Relaxed structures: I4/mmm CsAuCl3(112) on I-42d CuGaS2(110)

1 cell of CsAuCl3(112) on 2 of CuGaS2(110), with [11-1] along [1-10]; the film is strained by +1.0% and +0.4% in the plane and −0.5% along its normal. The learned potential PET-MAD placed the film on the substrate, for up to three pairs of terminations. DFT then relaxed up to 6 Å on each side of the interface, with the rest of the substrate held and the rest of the film rigid, and the same atoms of each slab alone.

The interface (12 Au, 36 Cl, 12 Cs, 24 Cu, 24 Ga and 48 S atoms), relaxed in r2SCAN+rVV10:
156
Lattice="4.3727 6.0972 0 -8.5019 6.0972 0 0 0 57.6" pbc="T T F"
S -3.189 2.337 6.514
S -5.254 8.434 6.514
S -7.486 5.406 6.838
S -1.048 5.406 6.838
Cu -1.369 3.237 7.368
Ga -5.573 6.471 7.359
Ga 0.864 6.471 7.359
Cu -3.434 9.334 7.368
Cu -6.149 8.968 8.536
Cu 0.289 8.968 8.536
S 0.088 2.283 8.746
S -4.242 5.25 8.714
S 2.195 5.25 8.714
Ga -2.126 6.092 8.711
Ga 4.312 6.092 8.711
S -1.976 8.38 8.746
S -3.174 2.287 10.58
Ga -1.013 3.061 10.59
S -7.455 5.346 10.597
S -1.018 5.346 10.597
Cu -5.294 6.093 10.575
Cu 1.143 6.093 10.575
S -5.239 8.384 10.58
Ga -3.078 9.158 10.59
Cu 0 0 12.466
S 0.029 2.285 12.468
Ga -4.251 3.049 12.466
Ga 2.186 3.049 12.466
S -4.22 5.337 12.464
S 2.218 5.337 12.464
Cu -2.065 6.097 12.466
S -2.035 8.382 12.468
S -3.187 2.288 14.344
Cu -1.032 3.049 14.342
S -1.003 5.334 14.34
Ga -5.283 6.097 14.342
Ga 1.154 6.097 14.342
S -5.252 8.385 14.344
Cu -3.097 9.146 14.342
S -3.067 11.431 14.34
Ga 0 0 16.218
S 0.031 2.288 16.216
Cu -4.251 3.049 16.218
Cu 2.186 3.049 16.218
S -4.221 5.334 16.219
S 2.216 5.334 16.219
Ga -2.065 6.097 16.218
S -2.033 8.385 16.216
Ga -1.032 3.049 18.094
S -7.438 5.337 18.095
S -1.001 5.337 18.095
Cu -5.283 6.097 18.094
Cu 1.154 6.097 18.094
S -5.254 8.382 18.092
S 1.183 8.382 18.092
Ga -3.097 9.146 18.094
Cu 0 0 19.969
S 0.029 2.285 19.971
Ga -4.251 3.049 19.969
Ga 2.186 3.049 19.969
S -4.22 5.337 19.968
S 2.218 5.337 19.968
Cu -2.065 6.097 19.969
S -2.035 8.382 19.971
S -3.187 2.288 21.847
Cu -1.032 3.049 21.845
S -1.003 5.334 21.843
Ga -5.283 6.097 21.845
Ga 1.154 6.097 21.845
S -5.252 8.385 21.847
Cu -3.097 9.146 21.845
S -3.067 11.431 21.843
S 0.008 2.292 23.724
Cu 2.165 3.051 23.716
S -4.219 5.334 23.729
S 2.216 5.331 23.725
Ga -8.495 6.103 23.727
Ga -2.054 6.1 23.729
S -2.042 8.385 23.708
Cu 0.109 9.151 23.722
Ga -1.076 3.039 25.631
S -7.378 5.329 25.569
S -0.956 5.333 25.587
S -5.27 8.347 25.565
S 1.152 8.347 25.585
Ga -3.119 9.129 25.611
Cu -5.174 6.05 25.712
Cu 1.252 6.047 25.698
Cu -2.445 6.218 27.001
Cu 4.037 6.23 26.99
Ga 2.082 3.208 27.298
Ga -0.038 9.214 27.349
S -0.012 2.301 27.49
S -2.143 8.385 27.495
S 2.147 5.369 27.646
S -4.315 5.306 27.662
Cl -5.5 8.292 29.241
Cl 0.91 8.314 29.295
Au -4.525 9.875 30.657
Au -0.298 6.775 30.924
Cl -2.202 8.168 30.966
Cs -0.347 2.276 31.096
Cs -4.558 5.289 31.15
Cl 1.606 5.392 31.068
Cl -3.534 11.286 32.18
Cl -1.328 5.397 32.614
Cl -5.701 8.258 32.948
Cl -3.399 2.476 33.053
Cl -0.094 2.191 34.641
Au -2.419 3.877 34.614
Cs 1.9 5.389 34.649
Au -6.675 6.915 34.62
Cs -2.369 8.456 34.623
Cl -4.762 5.533 34.663
Cl -1.457 5.248 36.209
Cl -7.628 5.593 36.302
Cl 0.809 8.382 36.642
Cl -5.367 8.736 36.737
Cs -0.209 2.476 38.331
Cs -4.461 5.527 38.331
Cl 1.759 5.666 38.328
Au -0.148 7.048 38.33
Cl -2.056 8.431 38.337
Au -4.402 10.101 38.332
Cl -3.436 11.466 39.926
Cl -1.104 5.713 40.019
Cl -5.542 8.502 40.359
Cl -3.216 2.759 40.454
Au -2.251 4.124 42.049
Cs 2.062 5.647 42.048
Cl -4.591 5.787 42.045
Au -6.499 7.169 42.047
Cs -2.188 8.693 42.048
Cl 0.094 2.454 42.053
Cl -1.285 5.489 43.643
Cl -7.455 5.834 43.736
Cl -3.391 2.525 44.076
Cl -5.194 8.977 44.171
Cs -0.037 2.716 45.764
Cs -4.289 5.768 45.765
Cl 1.932 5.907 45.762
Au 0.025 7.289 45.764
Cl -1.884 8.672 45.77
Au -4.229 10.342 45.766
Cl -7.636 5.601 47.356
Cl -0.94 5.951 47.426
Cl -5.397 8.708 48.019
Cl -3.059 2.972 48.179
Cs 2.177 5.833 49.369
Cs -2.026 8.873 49.369
Cl 0.209 2.624 49.597
Au -2.018 4.434 49.64
Cl -4.456 5.966 49.581
Au -6.407 7.299 49.597
Cl -7.474 5.808 51.054
Cl -0.975 5.892 51.082

The strained slab of I4/mmm CsAuCl3(112) alone (12 Au, 36 Cl and 12 Cs atoms), relaxed in r2SCAN+rVV10:
60
Lattice="4.3727 6.0972 0 -8.5019 6.0972 0 0 0 35.84" pbc="T T F"
Cl 0.812 8.386 7.045
Cl -5.646 8.351 7.064
Cl 1.667 5.506 8.533
Au -0.229 6.934 8.517
Cl -2.19 8.273 8.532
Au -4.6 9.812 8.49
Cs -0.312 2.292 8.704
Cs -4.598 5.367 8.706
Cl -3.565 11.26 9.966
Cl -1.241 5.524 10.072
Cl -5.718 8.27 10.711
Cl -3.373 2.555 10.751
Au -2.41 3.913 12.337
Cs 1.896 5.422 12.296
Cs -2.355 8.474 12.294
Cl -0.098 2.213 12.36
Cl -4.762 5.551 12.357
Au -6.682 6.928 12.36
Cl -1.462 5.258 13.945
Cl -7.632 5.603 14.038
Cl 0.805 8.392 14.379
Cl -5.371 8.746 14.473
Cs -0.214 2.486 16.067
Cs -4.466 5.537 16.067
Cl 1.755 5.676 16.064
Au -0.152 7.058 16.066
Cl -2.061 8.441 16.073
Au -4.406 10.111 16.068
Cl -3.44 11.476 17.662
Cl -1.108 5.723 17.755
Cl -5.546 8.512 18.095
Cl -3.22 2.769 18.19
Cl 0.09 2.464 19.789
Au -2.255 4.134 19.785
Cs 2.058 5.657 19.784
Cl -4.596 5.797 19.781
Au -6.503 7.179 19.783
Cs -2.192 8.704 19.784
Cl -1.289 5.499 21.379
Cl -7.459 5.844 21.472
Cl -3.395 2.535 21.812
Cl -5.199 8.987 21.907
Cs -0.041 2.727 23.5
Cs -4.293 5.778 23.501
Cl 1.928 5.917 23.498
Au 0.02 7.299 23.5
Cl -1.888 8.682 23.506
Au -4.233 10.352 23.502
Cl -7.641 5.611 25.092
Cl -0.944 5.961 25.162
Cl -5.401 8.718 25.755
Cl -3.063 2.982 25.916
Cs 2.173 5.844 27.105
Cs -2.03 8.883 27.105
Cl 0.205 2.635 27.332
Cl -4.461 5.976 27.317
Au -6.411 7.309 27.333
Au -2.022 4.444 27.376
Cl -7.478 5.818 28.79
Cl -0.98 5.902 28.818
